Relaxed surfaces of Cu2ZnSnSe4 (I-4)

Miller indices refer to the conventional cell with roughly a = 5.7 Å, c = 11.4 Å. A slab's termination, or an adsorbate's site, needn't be the most stable one. Unless it was free, the lattice is the bulk crystal's, which may come from another functional.

A (001) slab (12 Cu, 24 Se, 6 Sn and 6 Zn atoms), relaxed in r2SCAN with the first 28 atoms held:
48
Lattice="8.0601 0 0 0 8.0601 0 0 0 31.3556" pbc="T T F"
Se 0.104 2.046 11.465
Se 3.926 1.984 11.465
Se 7.956 6.014 11.465
Se 4.134 6.077 11.465
Zn 0 0 12.832
Cu 4.03 0 12.832
Cu 0 4.03 12.832
Zn 4.03 4.03 12.832
Se 6.014 0.104 14.199
Se 6.077 3.926 14.199
Se 1.984 4.134 14.199
Se 2.046 7.956 14.199
Sn 2.015 2.015 15.678
Cu 6.045 2.015 15.678
Cu 2.015 6.045 15.678
Sn 6.045 6.045 15.678
Se 4.134 2.046 17.157
Se 7.956 1.984 17.157
Se 3.926 6.014 17.157
Se 0.104 6.077 17.157
Cu 0 0 18.524
Zn 4.03 0 18.524
Zn 0 4.03 18.524
Cu 4.03 4.03 18.524
Se 1.984 0.104 19.891
Se 2.046 3.926 19.891
Se 6.014 4.134 19.891
Se 6.077 7.956 19.891
Cu 0 0 7.755
Zn 4.03 0 7.769
Se 1.995 4.018 8.305
Se 6.065 4.042 8.305
Se 1.985 0.209 8.716
Se 6.075 7.851 8.716
Sn 6.047 2.262 9.98
Cu 2.025 2.415 10.032
Cu 6.035 5.645 10.032
Sn 2.013 5.798 9.98
Cu 2.009 2.046 21.443
Sn 6.198 1.978 21.363
Cu 6.051 6.014 21.443
Sn 1.862 6.082 21.363
Se 4.046 1.782 22.852
Zn 4.03 4.03 22.947
Se 4.014 6.278 22.852
Se 0.127 1.802 22.956
Cu 0 4.03 23.018
Se 7.933 6.258 22.956

A (101) slab (6 Cu, 12 Se, 3 Sn and 3 Zn atoms), relaxed in r2SCAN with the first 10 atoms held:
24
Lattice="5.6994 0 0 -2.8497 6.3654 0 0 0 29.0427" pbc="T T F"
Cu 2.85 2.545 11.71
Se 1.476 0.628 12.236
Zn 0 5.09 12.984
Se 4.179 3.252 13.6
Sn 0 1.269 14.258
Se 1.373 5.631 14.956
Cu 2.85 3.814 15.532
Se 1.521 1.93 16.24
Cu 0 6.359 16.806
Se -1.373 4.441 17.333
Se 1.45 3.15 7.203
Se -1.549 5.742 8.398
Zn 2.477 1.452 8.469
Sn 0.012 3.86 9.104
Se 4.319 1.815 9.959
Cu -2.768 6.278 10.369
Se 1.503 4.481 11.159
Zn 0.034 2.576 18.064
Se 4.222 0.69 18.682
Sn 2.92 5.088 19.406
Se 1.459 3.019 20.067
Cu 2.552 0.773 20.288
Cu -0.065 4.425 20.979
Se -1.678 5.84 21.634

A (112) slab (8 Cu, 16 Se, 4 Sn and 4 Zn atoms), relaxed in r2SCAN with the first 16 atoms held:
32
Lattice="6.9741 0 0 0 8.0601 0 0 0 25.0275" pbc="T T F"
Se 2.298 3.926 10.429
Se 5.919 6.077 10.434
Se 2.262 0.104 10.48
Se 5.798 1.984 10.604
Cu 0 0 11.309
Cu 3.487 2.015 11.309
Zn 0 4.03 11.309
Sn 3.487 6.045 11.309
Se 3.59 2.046 13.723
Se 6.944 7.956 13.718
Se 6.907 4.134 13.769
Se 3.469 6.014 13.893
Zn 4.645 0 14.598
Sn 1.158 2.015 14.598
Cu 4.645 4.03 14.598
Cu 1.158 6.045 14.598
Se 4.618 7.941 7.146
Se 1.234 2.033 7.159
Se 4.562 4.12 7.171
Se 1.117 5.979 7.331
Sn 5.773 2.015 7.977
Cu 2.291 4.054 7.975
Cu 5.833 5.997 7.968
Zn 2.278 8 7.957
Se 4.681 4.16 17.037
Se 1.089 6.17 17.044
Se 4.656 0.109 17.053
Se 1.155 2.085 17.235
Cu 2.348 0.048 17.264
Cu 5.78 2.133 17.252
Zn 2.344 4.193 17.267
Sn 5.762 6.172 18.476

A (102) slab (12 Cu, 24 Se, 6 Sn and 6 Zn atoms), relaxed in r2SCAN with the first 16 atoms held:
48
Lattice="5.6994 0 0 0 16.1096 0 0 0 24.5317" pbc="T T F"
Se 1.476 0.026 11.167
Cu 2.85 2.011 11.275
Cu 2.85 6.038 11.275
Se 1.373 7.945 11.303
Sn 2.85 10.066 11.275
Se 1.329 12.155 11.278
Zn 2.85 14.093 11.275
Se 1.521 4.028 11.351
Se 4.326 6.064 13.181
Se 4.179 2.084 13.292
Zn 0 4.022 13.288
Cu 0 8.05 13.288
Cu 0 12.077 13.288
Se 4.223 13.983 13.317
Sn 0 16.104 13.288
Se 4.37 10.066 13.364
Sn 3.032 14.045 6.978
Se 1.424 3.984 7.166
Se 1.517 8.061 7.198
Se 1.3 12.084 7.245
Se 1.285 16.066 7.163
Zn 2.444 1.889 7.814
Cu 2.404 6.032 7.797
Cu 2.392 10.119 7.767
Zn 0.132 8.095 9.124
Se 4.339 10.135 9.142
Cu 0.026 12.162 9.235
Cu 0.062 15.987 9.204
Se 4.299 1.846 9.346
Sn 5.665 4.056 9.266
Se 4.202 6.181 9.289
Se 4.327 14.089 9.343
Se 1.426 12.12 15.18
Se 1.405 3.867 15.312
Sn 2.857 6.043 15.342
Se 1.372 8.171 15.263
Cu 2.844 14.021 15.328
Se 1.544 -0.001 15.372
Zn 2.9 10.19 15.377
Cu 2.983 1.993 15.458
Zn 5.264 0.012 16.835
Cu 5.239 3.99 16.76
Cu 5.259 8.137 16.755
Se 4.128 14.098 17.334
Se 4.245 2.024 17.443
Se 4.343 6.055 17.388
Se 4.169 10.077 17.408
Sn 0.187 12.122 17.581

A (111) slab (12 Cu, 24 Se, 6 Sn and 6 Zn atoms), relaxed in r2SCAN with the first 19 atoms held:
48
Lattice="8.0601 0 0 -4.0301 12.076 0 0 0 25.2818" pbc="T T F"
Cu 2.015 2.01 10.544
Sn 6.045 2.01 10.544
Se 1.984 9.477 10.939
Se -1.984 9.408 11.136
Cu 0 10.731 11.494
Zn 4.03 10.731 11.494
Se 4.134 5.992 11.92
Se -0.104 5.971 11.979
Cu -2.015 7.376 12.443
Sn 2.015 7.376 12.443
Se 1.984 2.767 12.839
Se 6.077 2.697 13.035
Cu 0 4.021 13.393
Zn 4.03 4.021 13.393
Se 0.104 11.358 13.82
Se 3.926 11.337 13.879
Sn 2.015 0.665 14.343
Cu 6.045 0.665 14.343
Se -2.046 8.132 14.738
Se 2.116 10.581 7.145
Se -1.979 10.616 7.185
Se 0.121 7.25 8.147
Zn 0.138 11.353 8.081
Cu 4.055 11.389 8.093
Se 3.896 7.197 8.184
Cu 2.043 8.687 8.562
Sn -2.04 8.509 8.66
Se 6.022 4.066 9.052
Se 2.065 3.956 9.231
Zn 0.083 5.255 9.569
Cu 3.977 5.266 9.591
Se 0.12 0.622 10.033
Se 3.922 0.603 10.104
Se 2.056 8.127 14.928
Zn -0.052 9.422 15.376
Cu 4.084 9.415 15.363
Cu 1.971 5.887 15.614
Se -0.059 4.742 15.721
Se 3.973 4.688 15.751
Zn -0.123 2.54 16.565
Cu 3.999 2.503 16.561
Se 5.962 1.251 16.688
Sn -2.096 6.308 16.726
Se 1.971 1.307 16.878
Cu -2.101 11.05 17.478
Se 4.019 9.793 17.686
Se -0.085 9.877 17.73
Sn 2.03 11.299 18.536

A (215) slab (14 Cu, 28 Se, 7 Sn and 7 Zn atoms), relaxed in r2SCAN with the first 20 atoms held:
56
Lattice="10.6585 0 0 -3.0396 10.2159 0 0 0 25.9712" pbc="T T F"
Se 6.802 8.33 10.895
Zn 4.563 9.315 11.19
Se 9.068 5.083 11.503
Cu 6.845 6.024 11.615
Se 0.738 1.946 11.827
Cu 9.127 2.732 12.039
Se 0.115 8.737 12.234
Sn -2.29 9.657 12.464
Se 2.23 5.38 12.593
Zn -0.008 6.365 12.888
Se 4.496 2.133 13.201
Cu 2.274 3.074 13.313
Se 3.785 9.212 13.525
Cu 1.516 9.998 13.737
Se 6.202 5.787 13.932
Sn 3.797 6.707 14.162
Se 8.317 2.43 14.291
Zn 6.079 3.415 14.586
Se 7.544 9.399 14.899
Cu 8.361 0.124 15.011
Se 6.272 7.31 6.992
Se 8.367 4 7.581
Sn 4.659 9.226 7.739
Se 0.024 0.704 7.96
Zn 6.498 5.333 8.265
Se -0.752 7.851 8.408
Cu 8.774 1.834 8.549
Cu 7.594 8.597 8.567
Se 1.633 4.403 8.79
Se 3.746 1.075 9.12
Sn -0.691 5.398 9.058
Zn 1.442 2.005 9.418
Se 3.082 8.095 9.695
Cu 0.795 8.975 9.848
Se 5.21 4.912 10.23
Cu 2.925 5.753 10.258
Se 7.671 1.491 10.604
Sn 5.217 2.356 10.724
Se -0.831 6.278 15.236
Se 1.611 2.743 15.643
Cu 7.449 7.035 15.597
Sn -0.761 3.756 15.894
Se 0.744 9.911 16.031
Cu 0.914 7.588 16.109
Zn 1.448 0.323 16.498
Cu 3.214 4.176 16.518
Se 2.971 6.534 16.646
Se 5.376 3.421 16.941
Se 7.525 0.024 17.274
Zn 4.872 7.894 17.39
Cu 7.225 4.689 17.737
Se 6.982 7.053 17.906
Sn 5.087 0.907 18.064
Cu 9.454 1.091 18.156
Se 9.179 3.468 18.309
Se -2.528 9.912 18.599

A (123) slab (10 Cu, 20 Se, 5 Sn and 5 Zn atoms), relaxed in r2SCAN with the first 16 atoms held:
40
Lattice="6.9741 0 0 -2.3288 12.5296 0 0 0 24.6284" pbc="T T F"
Cu 2.317 1.727 10.314
Se 3.372 3.871 10.637
Cu 3.475 12.312 10.843
Se 0.055 1.844 11.141
Zn -0.012 10.368 11.372
Se 1.164 12.527 11.515
Sn 3.475 8.423 11.901
Se 4.664 10.699 12.194
Cu -0.012 6.479 12.43
Se 1.043 8.623 12.753
Cu 3.475 4.535 12.959
Se 4.7 6.596 13.257
Zn -0.012 2.59 13.487
Se 1.164 4.75 13.63
Sn 3.475 0.646 14.016
Se 4.664 2.922 14.309
Sn -1.099 11.5 7.165
Se 5.739 3.091 7.277
Zn 4.538 1.09 7.792
Se 2.207 1.288 7.936
Se 3.503 11.722 8.485
Cu 2.261 9.807 8.776
Se -0.041 9.771 9.004
Cu -1.198 7.792 9.274
Se 3.443 7.827 9.314
Sn 5.811 3.62 9.689
Zn 2.314 5.768 9.742
Se -0.033 5.939 10.052
Cu 4.44 11.051 14.589
Se 0.995 0.779 14.81
Cu 1.056 9.39 15.085
Se 2.28 11.439 15.473
Zn 4.627 7.492 15.635
Se -1.179 9.575 15.756
Sn 1.091 5.57 16.134
Cu 4.201 4 16.335
Cu 1.647 2.281 16.363
Se 2.298 7.801 16.401
Se 5.657 5.726 16.992
Se 2.301 3.938 17.716

A (110) slab (6 Cu, 12 Se, 3 Sn and 3 Zn atoms), relaxed in r2SCAN with the first 8 atoms held:
24
Lattice="6.9741 0 0 -2.3165 6.5782 0 0 0 24.4908" pbc="T T F"
Cu 3.487 0 11.201
Se 3.384 2.414 11.17
Sn -1.158 3.289 11.201
Se -1.141 5.873 11.233
Se 2.396 5.749 13.112
Cu 0 0 13.217
Zn 2.329 3.289 13.217
Se 0.03 2.409 13.321
Sn 3.521 0.117 7.08
Se 3.384 2.71 7.123
Se -1.28 5.818 7.066
Cu 5.445 3.589 7.749
Se 0.095 2.485 9.092
Zn -2.292 6.56 9.134
Cu 2.378 3.371 9.163
Se 2.345 5.764 9.288
Se 3.579 2.585 15.222
Se -1.242 5.618 15.156
Sn 1.146 6.577 15.241
Cu -1.005 3.165 15.427
Zn 6.729 0.352 16.702
Cu 1.969 3.497 16.67
Se 2.36 5.748 17.311
Se 0.02 2.528 17.446
